Relaxed structures from a DFT study of the reaction O-Si(SiCl3)Cl2* + H2O → O-Si(SiCl3)Cl(OH)* + HCl (co-reactant's ligand exchange; following O-H* + Si2Cl6 → O-Si(SiCl3)Cl2* + HCl; the grafted Si is bonded to one O of the surface; SiCl3 = trichlorosilyl) on α-cristobalite SiO2(101) with 4.9 single silanols per nm²

They can include metastable forms and reference structures, such as a clean host or a free molecule. Learned potentials proposed many of the starting structures, and made any amorphous part.

A slab (Cl4H16O65Si34), relaxed in r2SCAN+rVV10 with the first 40 atoms held:
119
Lattice="12.8567 0 0 -2.0524 12.6918 0 0 0 25" pbc="T T F"
H 7.08 2.814 6
H 3.353 5.987 6
H -0.375 9.16 6
H 8.755 12.333 6
H 1.73 0.184 6.474
H 10.859 3.357 6.474
H 7.132 6.53 6.474
H 3.405 9.703 6.474
O 5.86 1.102 7.332
O 2.133 4.275 7.332
O 11.262 7.448 7.332
O 7.535 10.621 7.332
Si 6.589 2.542 7.355
Si 2.862 5.715 7.355
Si -0.866 8.888 7.355
Si 8.264 12.061 7.355
Si 2.254 0.295 7.843
O 9.267 0.518 7.774
Si 11.383 3.467 7.843
O 5.539 3.691 7.774
Si 7.656 6.64 7.843
O 1.812 6.864 7.774
Si 3.929 9.813 7.843
O 10.941 10.037 7.774
O 0 2.816 7.898
O 9.129 5.989 7.898
O 5.402 9.162 7.898
O 1.675 12.335 7.898
Si 5.232 0.017 8.345
O 2.383 1.84 8.29
Si 1.505 3.19 8.345
O 11.512 5.013 8.29
Si 10.634 6.363 8.345
O 7.785 8.186 8.29
Si 6.907 9.536 8.345
O 4.058 11.358 8.29
O 7.806 2.577 8.414
O 4.078 5.75 8.414
O 0.351 8.923 8.414
O 9.481 12.096 8.414
Si 9.109 1.723 8.848
Si 1.643 8.063 8.85
Si 10.78 11.239 8.847
O 10.409 2.678 8.862
Si 5.377 4.891 8.858
O 6.679 5.849 8.863
O 2.953 9.013 8.868
O -0.771 12.19 8.865
O 5.273 0.629 9.84
O 1.558 3.846 9.814
O 10.652 7.019 9.82
O 6.908 10.128 9.847
O 8.948 1.15 10.349
O 1.373 7.489 10.332
O 10.569 10.674 10.344
O 5.206 4.311 10.357
O 0.198 2.092 11.188
O 9.235 5.329 11.223
Si 4.664 0.365 11.307
Si 0.919 3.54 11.257
Si 10.026 6.739 11.275
Si 6.32 9.916 11.333
O 1.87 11.619 11.309
O 5.554 8.504 11.449
O -0.15 4.693 11.618
O 3.617 1.542 11.657
O 9.004 7.923 11.683
O 5.313 11.132 11.673
Si 1.947 7.6 11.84
Si -1.713 10.84 11.847
Si 9.488 1.372 11.86
Si 5.701 4.498 11.892
O 3.42 6.954 11.865
O -0.247 10.188 11.963
O 10.958 0.75 12.074
O 7.184 3.891 12.102
O 9.594 2.934 12.246
Si 12.508 1.091 12.346
O 5.796 6.051 12.31
O 2.088 9.145 12.306
O -1.584 12.391 12.282
O 5.841 0.419 12.42
O 2.086 3.574 12.374
Si 8.722 4.288 12.362
O 11.211 6.734 12.374
Si 4.88 7.383 12.418
O 7.547 10.001 12.393
Si 1.279 10.539 12.359
O 8.458 0.594 12.828
Si 3.391 2.704 12.765
O 4.679 3.673 12.84
Si -0.356 5.834 12.75
O 0.945 6.793 12.826
Si 8.838 9.105 12.771
O 10.145 10.043 12.836
Si 5.135 12.296 12.778
O -0.135 1.823 13.788
O 8.922 4.978 13.826
O 1.421 11.233 13.826
O 4.683 7.881 13.927
H 0.756 1.761 14.161
O 3.011 2.029 14.199
H 9.822 4.943 14.18
O -0.731 5.13 14.17
O 4.98 11.639 14.247
H -0.403 4.235 14.314
O 8.536 8.489 14.256
H 3.479 1.226 14.448
H 8.623 7.536 14.375
H 5.307 8.423 14.439
H 1.581 10.665 14.583
H 7.165 9.347 15.092
Cl 9.1 11.882 15.317
O 6.257 9.565 15.386
Si 5.69 11.078 15.585
Cl 9.118 1.762 15.925
Si 7.414 12.482 16.309
Cl 4.222 10.959 16.996
Cl 7.723 12.247 18.308

A slab (Cl4H16O65Si34), relaxed in r2SCAN+rVV10 with the first 40 atoms held:
119
Lattice="12.8567 0 0 -2.0524 12.6918 0 0 0 25" pbc="T T F"
H 7.08 2.814 6
H 3.353 5.987 6
H -0.375 9.16 6
H 8.755 12.333 6
H 1.73 0.184 6.474
H 10.859 3.357 6.474
H 7.132 6.53 6.474
H 3.405 9.703 6.474
O 5.86 1.102 7.332
O 2.133 4.275 7.332
O 11.262 7.448 7.332
O 7.535 10.621 7.332
Si 6.589 2.542 7.355
Si 2.862 5.715 7.355
Si -0.866 8.888 7.355
Si 8.264 12.061 7.355
Si 2.254 0.295 7.843
O 9.267 0.518 7.774
Si 11.383 3.467 7.843
O 5.539 3.691 7.774
Si 7.656 6.64 7.843
O 1.812 6.864 7.774
Si 3.929 9.813 7.843
O 10.941 10.037 7.774
O 0 2.816 7.898
O 9.129 5.989 7.898
O 5.402 9.162 7.898
O 1.675 12.335 7.898
Si 5.232 0.017 8.345
O 2.383 1.84 8.29
Si 1.505 3.19 8.345
O 11.512 5.013 8.29
Si 10.634 6.363 8.345
O 7.785 8.186 8.29
Si 6.907 9.536 8.345
O 4.058 11.358 8.29
O 7.806 2.577 8.414
O 4.078 5.75 8.414
O 0.351 8.923 8.414
O 9.481 12.096 8.414
Si 9.108 1.722 8.85
Si 5.378 4.891 8.85
O 10.408 2.679 8.862
O 6.678 5.85 8.863
Si 1.652 8.066 8.858
O 2.952 9.024 8.863
Si 10.776 11.237 8.852
O -0.774 12.188 8.865
O 5.233 0.644 9.831
O 1.526 3.831 9.825
O 10.664 7.016 9.817
O 6.914 10.168 9.826
O 5.196 4.294 10.339
O 10.536 10.668 10.344
O 8.939 1.158 10.352
O 1.491 7.509 10.37
O 9.167 5.384 11.218
Si 9.973 6.787 11.25
Si 4.571 0.441 11.285
O 0.101 2.162 11.259
Si 0.861 3.592 11.271
O 5.411 8.594 11.313
Si 6.24 9.986 11.276
O 1.713 11.728 11.309
O 3.574 1.669 11.606
O -0.169 4.795 11.594
O 8.964 8.006 11.565
O 5.264 11.239 11.563
Si 9.424 1.408 11.879
Si 5.672 4.542 11.868
Si 1.924 7.716 11.92
Si 11.037 10.855 11.871
O -0.353 10.207 12.037
O 10.88 0.778 12.149
O 7.141 3.937 12.139
O 9.548 2.979 12.225
O 5.784 6.122 12.173
O 3.395 7.126 12.226
O 2.015 9.28 12.324
O -1.674 12.415 12.264
O 5.746 0.48 12.396
Si 12.435 1.119 12.395
O 2.017 3.638 12.403
Si 8.685 4.335 12.363
O 11.126 6.786 12.384
Si 4.953 7.484 12.405
O 7.413 9.99 12.388
Si 1.161 10.649 12.384
Si -0.412 5.917 12.74
Si 8.717 9.102 12.734
Si 5.044 12.35 12.719
O 8.347 0.669 12.827
Si 3.347 2.788 12.76
O 4.616 3.79 12.834
O 0.858 6.915 12.837
O 10.003 10.078 12.848
O 8.915 5.021 13.824
O 1.312 11.386 13.824
O -0.184 1.79 13.858
O 5.277 8.043 13.909
H 6.226 8.068 14.125
O 8.33 8.332 14.119
O 4.852 11.581 14.115
H 0.716 1.733 14.208
O 3.009 2.087 14.186
H 9.813 4.955 14.178
O -0.775 5.2 14.156
H 8.726 7.467 14.279
H -0.362 4.354 14.356
H 3.547 1.342 14.475
H 1.353 10.87 14.632
H 4.759 9.143 15.297
Cl 8.393 11.613 15.493
Si 4.838 11.343 15.71
O 4.66 9.777 16.032
Cl 8.728 1.656 16.223
Si 6.785 12.329 16.536
Cl 3.248 12.36 16.536
Cl 7.066 11.979 18.522

A slab (Cl4H16O65Si34), relaxed in r2SCAN+rVV10 with the first 40 atoms held:
119
Lattice="12.8567 0 0 -2.0524 12.6918 0 0 0 25" pbc="T T F"
H 7.08 2.814 6
H 3.353 5.987 6
H -0.375 9.16 6
H 8.755 12.333 6
H 1.73 0.184 6.474
H 10.859 3.357 6.474
H 7.132 6.53 6.474
H 3.405 9.703 6.474
O 5.86 1.102 7.332
O 2.133 4.275 7.332
O 11.262 7.448 7.332
O 7.535 10.621 7.332
Si 6.589 2.542 7.355
Si 2.862 5.715 7.355
Si -0.866 8.888 7.355
Si 8.264 12.061 7.355
Si 2.254 0.295 7.843
O 9.267 0.518 7.774
Si 11.383 3.467 7.843
O 5.539 3.691 7.774
Si 7.656 6.64 7.843
O 1.812 6.864 7.774
Si 3.929 9.813 7.843
O 10.941 10.037 7.774
O 0 2.816 7.898
O 9.129 5.989 7.898
O 5.402 9.162 7.898
O 1.675 12.335 7.898
Si 5.232 0.017 8.345
O 2.383 1.84 8.29
Si 1.505 3.19 8.345
O 11.512 5.013 8.29
Si 10.634 6.363 8.345
O 7.785 8.186 8.29
Si 6.907 9.536 8.345
O 4.058 11.358 8.29
O 7.806 2.577 8.414
O 4.078 5.75 8.414
O 0.351 8.923 8.414
O 9.481 12.096 8.414
Si 9.108 1.721 8.848
Si 1.646 8.065 8.848
Si 10.78 11.24 8.848
O 10.407 2.678 8.862
Si 5.375 4.889 8.85
O 6.676 5.849 8.867
O 2.956 9.014 8.868
O -0.771 12.191 8.863
O 5.279 0.646 9.829
O 1.568 3.857 9.809
O 10.641 6.996 9.832
O 6.901 10.124 9.849
O 8.95 1.135 10.344
O 5.17 4.289 10.336
O 1.409 7.504 10.343
O 10.579 10.681 10.347
O 0.191 2.121 11.175
Si 4.674 0.378 11.295
Si 0.926 3.56 11.252
O 9.226 5.378 11.327
Si 10.041 6.774 11.315
O 1.903 11.621 11.296
Si 6.354 9.948 11.353
O 5.572 8.537 11.504
O 3.609 1.539 11.645
O -0.125 4.724 11.615
O 9.067 7.996 11.706
O 5.328 11.152 11.685
Si 9.501 1.378 11.849
Si -1.697 10.868 11.847
Si 5.708 4.443 11.855
O 3.443 6.986 11.924
Si 1.962 7.631 11.855
O 7.182 3.819 12.008
O -0.226 10.212 11.953
O 10.97 0.746 12.058
O 9.615 2.943 12.203
Si 12.515 1.109 12.329
O 5.813 6.004 12.266
O 2.108 9.172 12.334
O -1.548 12.427 12.252
O 5.857 0.459 12.397
O 2.097 3.58 12.369
Si 8.694 4.262 12.377
O 11.247 6.751 12.392
Si 4.944 7.351 12.384
O 7.577 10.04 12.396
Si 1.292 10.568 12.36
O 8.472 0.616 12.835
Si 3.389 2.693 12.76
O 4.684 3.66 12.836
Si -0.324 5.848 12.768
O 0.975 6.818 12.841
Si 8.868 9.149 12.83
Si 5.141 12.331 12.776
O 10.169 10.111 12.86
O -0.142 1.844 13.771
O 1.424 11.289 13.815
O 8.711 4.806 13.898
O 4.948 7.853 13.954
H 0.745 1.786 14.152
O 3.016 2.018 14.193
O -0.617 5.137 14.194
O 4.934 11.695 14.246
H -0.467 4.186 14.251
H 9.52 5.177 14.262
O 8.625 8.469 14.267
H 3.44 1.181 14.411
H 4.714 7.177 14.597
H 1.614 10.748 14.585
H 5.794 9.019 14.85
H 8.018 8.926 14.866
O 6.286 9.677 15.392
Cl 9.025 11.991 15.383
Si 5.611 11.136 15.603
Cl 8.955 1.794 16.006
Si 7.32 12.525 16.373
Cl 4.079 11.042 16.968
Cl 7.618 12.271 18.373

A slab (Cl4H16O65Si34), relaxed in r2SCAN+rVV10 with the first 40 atoms held:
119
Lattice="12.8567 0 0 -2.0524 12.6918 0 0 0 25" pbc="T T F"
H 7.08 2.814 6
H 3.353 5.987 6
H -0.375 9.16 6
H 8.755 12.333 6
H 1.73 0.184 6.474
H 10.859 3.357 6.474
H 7.132 6.53 6.474
H 3.405 9.703 6.474
O 5.86 1.102 7.332
O 2.133 4.275 7.332
O 11.262 7.448 7.332
O 7.535 10.621 7.332
Si 6.589 2.542 7.355
Si 2.862 5.715 7.355
Si -0.866 8.888 7.355
Si 8.264 12.061 7.355
Si 2.254 0.294 7.843
O 9.266 0.518 7.774
Si 11.383 3.467 7.843
O 5.539 3.691 7.774
Si 7.656 6.64 7.843
O 1.812 6.864 7.774
Si 3.929 9.813 7.843
O 10.942 10.037 7.774
O 0 2.816 7.898
O 9.129 5.989 7.898
O 5.402 9.162 7.898
O 1.675 12.335 7.898
Si 5.232 0.017 8.345
O 2.383 1.84 8.29
Si 1.505 3.19 8.345
O 11.512 5.013 8.29
Si 10.634 6.363 8.345
O 7.785 8.186 8.29
Si 6.907 9.536 8.345
O 4.058 11.358 8.29
O 7.806 2.577 8.414
O 4.078 5.75 8.414
O 0.351 8.923 8.414
O 9.48 12.096 8.414
Si 9.109 1.722 8.848
Si 1.643 8.063 8.849
Si 10.78 11.24 8.847
O 10.409 2.678 8.863
Si 5.377 4.892 8.859
O 6.679 5.85 8.863
O 2.954 9.013 8.868
O -0.772 12.191 8.865
O 5.274 0.629 9.84
O 1.556 3.847 9.814
O 10.65 7.02 9.82
O 6.911 10.128 9.847
O 8.949 1.149 10.349
O 1.371 7.491 10.332
O 10.571 10.672 10.344
O 5.207 4.314 10.359
O 0.191 2.098 11.19
O 9.234 5.333 11.229
Si 4.662 0.365 11.306
Si 0.916 3.544 11.257
Si 10.025 6.743 11.276
Si 6.321 9.917 11.331
O 1.866 11.62 11.302
O 5.557 8.505 11.448
O -0.148 4.7 11.62
O 3.617 1.543 11.657
O 9.004 7.928 11.684
O 5.313 11.134 11.665
Si 1.948 7.604 11.838
Si -1.711 10.844 11.847
Si 9.486 1.373 11.861
Si 5.7 4.5 11.894
O 3.42 6.957 11.859
O -0.245 10.193 11.969
O 10.956 0.75 12.079
O 7.183 3.895 12.108
O 9.592 2.934 12.245
Si 12.506 1.094 12.347
O 5.794 6.053 12.314
O 2.092 9.15 12.302
O -1.583 12.396 12.275
O 5.837 0.414 12.422
O 2.085 3.576 12.373
Si 8.722 4.29 12.365
O 11.211 6.741 12.373
Si 4.878 7.385 12.416
O 7.545 10.006 12.393
Si 1.282 10.543 12.361
O 8.454 0.594 12.828
Si 3.389 2.705 12.765
O 4.677 3.674 12.84
Si -0.355 5.843 12.751
O 0.947 6.799 12.826
Si 8.838 9.111 12.771
O 10.143 10.051 12.836
Si 5.134 12.294 12.774
O -0.133 1.819 13.791
O 8.928 4.975 13.83
O 1.422 11.231 13.83
O 4.673 7.889 13.923
H 0.763 1.766 14.154
O 3.004 2.032 14.198
H 9.83 4.943 14.179
O -0.736 5.146 14.172
O 4.981 11.627 14.239
H -0.383 4.265 14.34
O 8.534 8.498 14.258
H 8.634 7.548 14.384
H 5.303 8.42 14.44
H 3.471 1.231 14.455
H 1.728 10.684 14.557
H 7.164 9.339 15.086
Cl 9.082 11.898 15.323
O 6.258 9.555 15.389
Si 5.683 11.065 15.581
Cl 9.072 1.755 15.942
Si 7.392 12.478 16.317
Cl 4.198 10.937 16.975
Cl 7.701 12.236 18.316

A slab (Cl4H16O65Si34), relaxed in r2SCAN+rVV10 with the first 40 atoms held:
119
Lattice="12.8567 0 0 -2.0524 12.6918 0 0 0 25" pbc="T T F"
H 7.08 2.814 6
H 3.353 5.987 6
H -0.375 9.16 6
H 8.755 12.333 6
H 1.73 0.184 6.474
H 10.859 3.357 6.474
H 7.132 6.53 6.474
H 3.405 9.703 6.474
O 5.86 1.102 7.332
O 2.133 4.275 7.332
O 11.262 7.448 7.332
O 7.535 10.621 7.332
Si 6.589 2.542 7.355
Si 2.862 5.715 7.355
Si -0.866 8.888 7.355
Si 8.264 12.061 7.355
Si 2.254 0.295 7.843
O 9.267 0.518 7.774
Si 11.383 3.467 7.843
O 5.539 3.691 7.774
Si 7.656 6.64 7.843
O 1.812 6.864 7.774
Si 3.929 9.813 7.843
O 10.941 10.037 7.774
O 0 2.816 7.898
O 9.129 5.989 7.898
O 5.402 9.162 7.898
O 1.675 12.335 7.898
Si 5.232 0.017 8.345
O 2.383 1.84 8.29
Si 1.505 3.19 8.345
O 11.512 5.013 8.29
Si 10.634 6.363 8.345
O 7.785 8.186 8.29
Si 6.907 9.536 8.345
O 4.058 11.358 8.29
O 7.806 2.577 8.414
O 4.078 5.75 8.414
O 0.351 8.923 8.414
O 9.481 12.096 8.414
Si 9.11 1.723 8.847
Si 1.643 8.063 8.849
Si 10.779 11.238 8.847
O 10.408 2.68 8.861
Si 5.377 4.891 8.857
O 6.679 5.849 8.863
O 2.954 9.012 8.867
O -0.773 12.191 8.865
O 5.271 0.626 9.842
O 1.551 3.84 9.818
O 10.653 7.026 9.817
O 6.92 10.122 9.848
O 8.958 1.152 10.349
O 1.367 7.495 10.333
O 10.565 10.664 10.341
O 5.204 4.31 10.355
O 0.161 2.12 11.212
O 9.214 5.358 11.218
Si 4.645 0.367 11.305
Si 0.908 3.555 11.264
Si 10.019 6.759 11.27
Si 6.312 9.932 11.327
O 1.833 11.632 11.296
O 5.527 8.532 11.451
O 3.613 1.56 11.65
O -0.145 4.724 11.62
O 5.326 11.175 11.627
O 9.007 7.955 11.673
Si 1.939 7.621 11.84
Si -1.724 10.85 11.845
Si 9.479 1.394 11.864
Si 5.695 4.509 11.889
O 3.407 6.965 11.865
O -0.266 10.184 11.979
O 10.939 0.756 12.111
O 7.178 3.906 12.108
O 9.597 2.961 12.228
O -1.586 12.406 12.246
O 5.789 6.068 12.289
O 2.083 9.168 12.299
O 5.811 0.403 12.433
Si 12.495 1.096 12.359
O 2.074 3.577 12.384
Si 8.716 4.31 12.355
O 11.197 6.75 12.376
Si 4.868 7.395 12.412
O 7.522 10.008 12.406
Si 1.26 10.555 12.363
O 8.418 0.652 12.826
Si 3.387 2.713 12.767
O 4.669 3.692 12.839
Si -0.361 5.862 12.752
O 0.934 6.826 12.832
Si 8.827 9.126 12.77
O 10.115 10.087 12.846
Si 5.132 12.313 12.757
O -0.134 1.781 13.82
O 8.925 4.999 13.819
O 1.399 11.26 13.821
O 4.674 7.876 13.928
H 0.771 1.741 14.162
O 3.016 2.033 14.2
H 9.825 4.955 14.171
O -0.737 5.165 14.174
O 5.019 11.596 14.204
O 8.536 8.492 14.253
H -0.359 4.298 14.357
H 8.655 7.542 14.367
H 5.304 8.412 14.439
H 3.49 1.234 14.456
H 1.6 10.708 14.585
H 7.177 9.278 15.113
O 6.271 9.526 15.395
Si 5.729 11.048 15.545
Cl 7.251 12.285 16.106
Cl 2.632 9.594 16.527
Cl 5.069 0.165 16.961
Si 3.977 11.052 17.072
Cl 4.547 10.715 18.992

A slab (Cl4H16O65Si34), relaxed in r2SCAN+rVV10 with the first 40 atoms held:
119
Lattice="12.8567 0 0 -2.0524 12.6918 0 0 0 25" pbc="T T F"
H 7.08 2.814 6
H 3.353 5.987 6
H -0.375 9.16 6
H 8.755 12.333 6
H 1.73 0.184 6.474
H 10.859 3.357 6.474
H 7.132 6.53 6.474
H 3.405 9.703 6.474
O 5.86 1.102 7.332
O 2.133 4.275 7.332
O 11.262 7.448 7.332
O 7.535 10.621 7.332
Si 6.589 2.542 7.355
Si 2.862 5.715 7.355
Si -0.866 8.888 7.355
Si 8.264 12.061 7.355
Si 2.254 0.295 7.843
O 9.267 0.518 7.774
Si 11.383 3.467 7.843
O 5.539 3.691 7.774
Si 7.656 6.64 7.843
O 1.812 6.864 7.774
Si 3.929 9.813 7.843
O 10.941 10.037 7.774
O 0 2.816 7.898
O 9.129 5.989 7.898
O 5.402 9.162 7.898
O 1.675 12.335 7.898
Si 5.232 0.017 8.345
O 2.383 1.84 8.29
Si 1.505 3.19 8.345
O 11.512 5.013 8.29
Si 10.634 6.363 8.345
O 7.785 8.186 8.29
Si 6.907 9.536 8.345
O 4.058 11.358 8.29
O 7.806 2.577 8.414
O 4.078 5.75 8.414
O 0.351 8.923 8.414
O 9.481 12.096 8.414
Si 9.11 1.723 8.847
Si 1.643 8.064 8.85
Si 10.779 11.238 8.847
O 10.408 2.68 8.861
Si 5.377 4.891 8.857
O 6.679 5.849 8.863
O 2.954 9.012 8.867
O -0.773 12.191 8.865
O 5.273 0.627 9.842
O 1.551 3.839 9.819
O 10.653 7.025 9.818
O 6.921 10.122 9.848
O 8.958 1.153 10.35
O 1.367 7.497 10.334
O 10.565 10.664 10.341
O 5.204 4.309 10.354
O 0.16 2.121 11.213
O 9.216 5.357 11.218
Si 4.646 0.368 11.304
Si 0.909 3.555 11.264
Si 10.019 6.759 11.271
Si 6.312 9.932 11.327
O 1.834 11.632 11.294
O 5.527 8.532 11.451
O 3.613 1.559 11.648
O -0.142 4.726 11.62
O 5.326 11.175 11.628
O 9.007 7.954 11.674
Si 1.939 7.624 11.841
Si -1.724 10.85 11.844
Si 9.479 1.394 11.865
Si 5.695 4.508 11.889
O 3.407 6.966 11.866
O -0.266 10.184 11.977
O 10.938 0.755 12.112
O 7.178 3.905 12.108
O 9.597 2.961 12.229
O -1.587 12.407 12.245
O 5.789 6.067 12.288
O 2.084 9.17 12.3
O 5.811 0.403 12.432
Si 12.494 1.096 12.359
O 2.074 3.576 12.385
Si 8.716 4.309 12.356
O 11.198 6.75 12.376
Si 4.869 7.394 12.412
O 7.523 10.008 12.406
Si 1.26 10.557 12.361
O 8.419 0.65 12.827
Si 3.387 2.711 12.767
O 4.669 3.691 12.839
Si -0.36 5.864 12.752
O 0.935 6.829 12.834
Si 8.827 9.125 12.77
O 10.116 10.087 12.845
Si 5.132 12.312 12.757
O -0.135 1.779 13.821
O 8.924 4.999 13.819
O 1.398 11.265 13.818
O 4.678 7.875 13.928
H 0.77 1.74 14.163
O 3.018 2.029 14.199
H 9.823 4.956 14.172
O -0.736 5.166 14.175
O 5.017 11.596 14.204
O 8.537 8.495 14.254
H 3.486 1.224 14.447
H -0.356 4.3 14.358
H 8.653 7.544 14.367
H 5.308 8.41 14.438
H 1.59 10.713 14.584
H 7.177 9.285 15.112
O 6.271 9.527 15.395
Si 5.714 11.043 15.55
Cl 7.215 12.29 16.14
Cl 2.615 9.554 16.481
Cl 5.02 0.124 16.946
Si 3.941 11.019 17.055
Cl 4.49 10.67 18.98
